Relaxed structures from a DFT study of SiCl3OH adsorbed on Si-terminated hexagonal MoSi2(10-11)

They can include metastable forms and reference structures, such as a clean host or a free molecule. Learned potentials proposed many of the starting structures, and made any amorphous part.

A slab (Cl3HMo18OSi43), relaxed in rev-vdW-DF2 with the first 27 atoms held:
66
Lattice="10.3614 0 0 -1.1248 10.3002 0 0 0 25" pbc="T T F"
Si 4.466 0.665 6
Si 9.451 2.389 6.018
Si 7.545 4.098 6
Si 2.169 5.822 6.018
Si 0.262 7.532 6
Si 5.248 9.255 6.018
Si 1.502 1.751 6.596
Si 4.58 5.184 6.596
Si 7.659 8.617 6.596
Si 7.383 1.099 7.139
Mo 5.476 2.832 7.148
Si 0.1 4.532 7.139
Mo 8.555 6.265 7.148
Si 3.179 7.965 7.139
Mo 1.273 9.699 7.148
Mo 9.818 0.487 7.717
Mo 2.536 3.92 7.717
Mo 5.614 7.354 7.717
Si 3.408 1.566 8.296
Mo 8.417 3.292 8.287
Si 6.487 4.999 8.296
Mo 1.134 6.726 8.287
Si -0.796 8.433 8.296
Mo 4.213 10.159 8.287
Si 0.491 2.657 8.839
Si 3.57 6.09 8.839
Si 6.649 9.524 8.839
Si 1.391 0.373 9.374
Si 6.365 2.106 9.431
Si 4.47 3.806 9.375
Si 9.443 5.537 9.431
Si 7.55 7.239 9.374
Si 2.162 8.972 9.43
Si 8.77 1.481 10.086
Si 1.486 4.915 10.086
Si 4.567 8.344 10.077
Mo 2.342 2.559 10.476
Mo 5.421 5.99 10.478
Mo 8.503 9.425 10.479
Si 4.272 0.845 10.588
Si 7.353 4.273 10.592
Si 0.071 7.706 10.589
Mo 6.705 0.191 11.174
Mo 9.783 3.625 11.183
Mo 2.5 7.06 11.18
Mo 5.258 3.054 11.616
Mo 8.336 6.488 11.616
Mo 1.059 9.92 11.613
Si 0.321 1.281 11.835
Si 3.396 4.715 11.838
Si 6.469 8.145 11.835
Si 7.657 2.404 12.234
Si 0.377 5.838 12.233
Si 3.462 9.274 12.214
Si 8.771 0.025 12.832
Si 3.224 1.736 12.829
Si 1.499 3.452 12.831
Si 6.303 5.174 12.829
Si 4.569 6.886 12.834
Si 9.364 8.605 12.823
H 1.295 8.341 14.266
O 1.644 8.028 15.132
Cl 4.042 9.868 15.529
Si 2.215 9.149 16.157
Cl 2.077 0.449 16.32
Cl 2.46 8.244 17.956

A slab (Cl3HMo18OSi43), relaxed in rev-vdW-DF2 with the first 27 atoms held:
66
Lattice="10.3614 0 0 -1.1248 10.3002 0 0 0 25" pbc="T T F"
Si 4.466 0.665 6
Si 9.451 2.389 6.018
Si 7.545 4.098 6
Si 2.169 5.822 6.018
Si 0.262 7.532 6
Si 5.248 9.255 6.018
Si 1.502 1.751 6.596
Si 4.58 5.184 6.596
Si 7.659 8.617 6.596
Si 7.383 1.099 7.139
Mo 5.476 2.832 7.148
Si 0.1 4.532 7.139
Mo 8.555 6.265 7.148
Si 3.179 7.965 7.139
Mo 1.273 9.699 7.148
Mo 9.818 0.487 7.717
Mo 2.536 3.92 7.717
Mo 5.614 7.354 7.717
Si 3.408 1.566 8.296
Mo 8.417 3.292 8.287
Si 6.487 4.999 8.296
Mo 1.134 6.726 8.287
Si -0.796 8.433 8.296
Mo 4.213 10.159 8.287
Si 0.491 2.657 8.839
Si 3.57 6.09 8.839
Si 6.649 9.524 8.839
Si 1.391 0.373 9.375
Si 6.364 2.104 9.431
Si 4.471 3.806 9.374
Si 9.445 5.539 9.428
Si 7.549 7.24 9.373
Si 2.161 8.972 9.431
Si 8.769 1.482 10.085
Si 1.488 4.911 10.079
Si 4.565 8.348 10.086
Mo 2.344 2.556 10.476
Mo 5.423 5.992 10.479
Mo 8.5 9.426 10.478
Si 4.274 0.839 10.592
Si 7.354 4.274 10.588
Si 0.068 7.71 10.59
Mo 6.703 0.192 11.182
Mo 9.783 3.627 11.177
Mo 2.5 7.057 11.177
Mo 5.259 3.055 11.616
Mo 8.339 6.489 11.611
Mo 1.055 9.92 11.616
Si 0.317 1.283 11.838
Si 3.389 4.712 11.835
Si 6.477 8.149 11.834
Si 7.66 2.408 12.231
Si 0.377 5.835 12.22
Si 3.454 9.271 12.234
Si 8.782 0.022 12.832
Si 3.223 1.74 12.829
Si 1.491 3.449 12.829
Si 6.29 5.165 12.82
Si 4.567 6.889 12.829
Si 9.38 8.604 12.829
H 7.871 6.351 14.632
Cl 0.804 6.161 15.533
Cl 9.112 3.567 15.598
O 8.123 6.456 15.578
Si 9.308 5.528 16.171
Cl 9.244 5.674 18.192

A slab (Cl3HMo18OSi43), relaxed in rev-vdW-DF2 with the first 27 atoms held:
66
Lattice="10.3614 0 0 -1.1248 10.3002 0 0 0 25" pbc="T T F"
Si 4.466 0.665 6
Si 9.451 2.389 6.018
Si 7.545 4.098 6
Si 2.169 5.822 6.018
Si 0.262 7.532 6
Si 5.248 9.255 6.018
Si 1.502 1.751 6.596
Si 4.58 5.184 6.596
Si 7.659 8.617 6.596
Si 7.383 1.099 7.139
Mo 5.476 2.832 7.148
Si 0.1 4.532 7.139
Mo 8.555 6.265 7.148
Si 3.179 7.965 7.139
Mo 1.273 9.699 7.148
Mo 9.818 0.487 7.717
Mo 2.536 3.92 7.717
Mo 5.614 7.354 7.717
Si 3.408 1.566 8.296
Mo 8.417 3.292 8.287
Si 6.487 4.999 8.296
Mo 1.134 6.726 8.287
Si -0.796 8.433 8.296
Mo 4.213 10.159 8.287
Si 0.491 2.657 8.839
Si 3.57 6.09 8.839
Si 6.649 9.524 8.839
Si 1.391 0.373 9.374
Si 6.364 2.105 9.432
Si 4.47 3.806 9.374
Si 9.443 5.537 9.43
Si 7.55 7.24 9.371
Si 2.161 8.972 9.43
Si 8.768 1.482 10.087
Si 1.486 4.914 10.086
Si 4.564 8.348 10.085
Mo 2.342 2.557 10.476
Mo 5.421 5.992 10.475
Mo 8.503 9.426 10.477
Si 4.273 0.842 10.592
Si 7.351 4.275 10.592
Si 0.071 7.706 10.586
Mo 6.704 0.191 11.183
Mo 9.781 3.627 11.183
Mo 2.499 7.058 11.18
Mo 5.257 3.056 11.617
Mo 8.337 6.489 11.61
Mo 1.057 9.92 11.614
Si 0.32 1.283 11.833
Si 3.393 4.715 11.835
Si 6.476 8.147 11.829
Si 7.657 2.41 12.235
Si 0.378 5.841 12.232
Si 3.457 9.271 12.233
Si 8.778 0.025 12.831
Si 3.221 1.74 12.832
Si 1.494 3.455 12.83
Si 6.303 5.18 12.831
Si 4.57 6.891 12.826
Si 9.363 8.599 12.821
H 1.258 8.593 14.425
O 1.736 8.49 15.277
Cl 2.903 5.732 15.824
Cl -0.348 6.334 15.831
Si 1.491 7.173 16.191
Cl 1.635 7.729 18.139

A slab (Cl3HMo18OSi43), relaxed in rev-vdW-DF2 with the first 27 atoms held:
66
Lattice="10.3614 0 0 -1.1248 10.3002 0 0 0 25" pbc="T T F"
Si 4.466 0.665 6
Si 9.451 2.389 6.018
Si 7.545 4.098 6
Si 2.169 5.822 6.018
Si 0.262 7.532 6
Si 5.248 9.255 6.018
Si 1.502 1.751 6.596
Si 4.58 5.184 6.596
Si 7.659 8.617 6.596
Si 7.383 1.099 7.139
Mo 5.476 2.832 7.148
Si 0.1 4.532 7.139
Mo 8.555 6.265 7.148
Si 3.179 7.965 7.139
Mo 1.273 9.699 7.148
Mo 9.818 0.487 7.717
Mo 2.536 3.92 7.717
Mo 5.614 7.354 7.717
Si 3.408 1.566 8.296
Mo 8.417 3.292 8.287
Si 6.487 4.999 8.296
Mo 1.134 6.726 8.287
Si -0.796 8.433 8.296
Mo 4.213 10.159 8.287
Si 0.491 2.657 8.839
Si 3.57 6.09 8.839
Si 6.649 9.524 8.839
Si 1.391 0.373 9.373
Si 6.364 2.105 9.431
Si 4.47 3.806 9.375
Si 9.443 5.537 9.431
Si 7.55 7.239 9.374
Si 2.163 8.973 9.428
Si 8.769 1.481 10.086
Si 1.487 4.915 10.085
Si 4.567 8.344 10.078
Mo 2.342 2.559 10.478
Mo 5.423 5.99 10.476
Mo 8.502 9.425 10.479
Si 4.272 0.843 10.59
Si 7.353 4.273 10.592
Si 0.072 7.707 10.588
Mo 6.704 0.19 11.176
Mo 9.782 3.625 11.182
Mo 2.501 7.061 11.177
Mo 5.258 3.054 11.616
Mo 8.338 6.488 11.616
Mo 1.056 9.922 11.611
Si 0.319 1.282 11.834
Si 3.396 4.716 11.838
Si 6.468 8.145 11.835
Si 7.657 2.404 12.234
Si 0.377 5.841 12.231
Si 3.456 9.268 12.22
Si 8.771 0.022 12.83
Si 3.222 1.737 12.829
Si 1.499 3.455 12.832
Si 6.302 5.174 12.829
Si 4.57 6.883 12.829
Si 9.369 8.598 12.82
H 0.589 9.782 14.631
Cl 3.882 9.593 15.534
Cl 1.832 6.996 15.598
O 0.839 9.885 15.578
Si 2.025 8.958 16.171
Cl 1.959 9.102 18.192

A slab (Cl3HMo18OSi43), relaxed in rev-vdW-DF2 with the first 27 atoms held:
66
Lattice="10.3614 0 0 -1.1248 10.3002 0 0 0 25" pbc="T T F"
Si 4.466 0.665 6
Si 9.451 2.389 6.018
Si 7.545 4.098 6
Si 2.169 5.822 6.018
Si 0.262 7.532 6
Si 5.248 9.255 6.018
Si 1.502 1.751 6.596
Si 4.58 5.184 6.596
Si 7.659 8.617 6.596
Si 7.383 1.099 7.139
Mo 5.476 2.832 7.148
Si 0.1 4.532 7.139
Mo 8.555 6.265 7.148
Si 3.179 7.965 7.139
Mo 1.273 9.699 7.148
Mo 9.818 0.487 7.717
Mo 2.536 3.92 7.717
Mo 5.614 7.354 7.717
Si 3.408 1.566 8.296
Mo 8.417 3.292 8.287
Si 6.487 4.999 8.296
Mo 1.134 6.726 8.287
Si -0.796 8.433 8.296
Mo 4.213 10.159 8.287
Si 0.491 2.657 8.839
Si 3.57 6.09 8.839
Si 6.649 9.524 8.839
Si 1.391 0.373 9.374
Si 6.365 2.106 9.431
Si 4.47 3.806 9.375
Si 9.443 5.537 9.431
Si 7.55 7.239 9.374
Si 2.161 8.972 9.43
Si 8.77 1.481 10.086
Si 1.487 4.915 10.086
Si 4.568 8.344 10.077
Mo 2.342 2.559 10.476
Mo 5.421 5.99 10.478
Mo 8.503 9.425 10.479
Si 4.272 0.845 10.588
Si 7.353 4.273 10.592
Si 0.071 7.706 10.589
Mo 6.705 0.191 11.174
Mo 9.783 3.625 11.183
Mo 2.5 7.06 11.181
Mo 5.259 3.053 11.616
Mo 8.336 6.488 11.616
Mo 1.059 9.92 11.613
Si 0.321 1.281 11.835
Si 3.396 4.715 11.838
Si 6.468 8.145 11.835
Si 7.657 2.404 12.234
Si 0.377 5.838 12.233
Si 3.463 9.274 12.214
Si 8.771 0.025 12.832
Si 3.224 1.736 12.829
Si 1.499 3.452 12.831
Si 6.303 5.174 12.829
Si 4.569 6.886 12.834
Si 9.363 8.605 12.824
H 1.308 8.314 14.255
O 1.645 8.001 15.125
Cl 4.04 9.842 15.53
Si 2.212 9.121 16.153
Cl 2.073 0.421 16.314
Cl 2.451 8.214 17.951
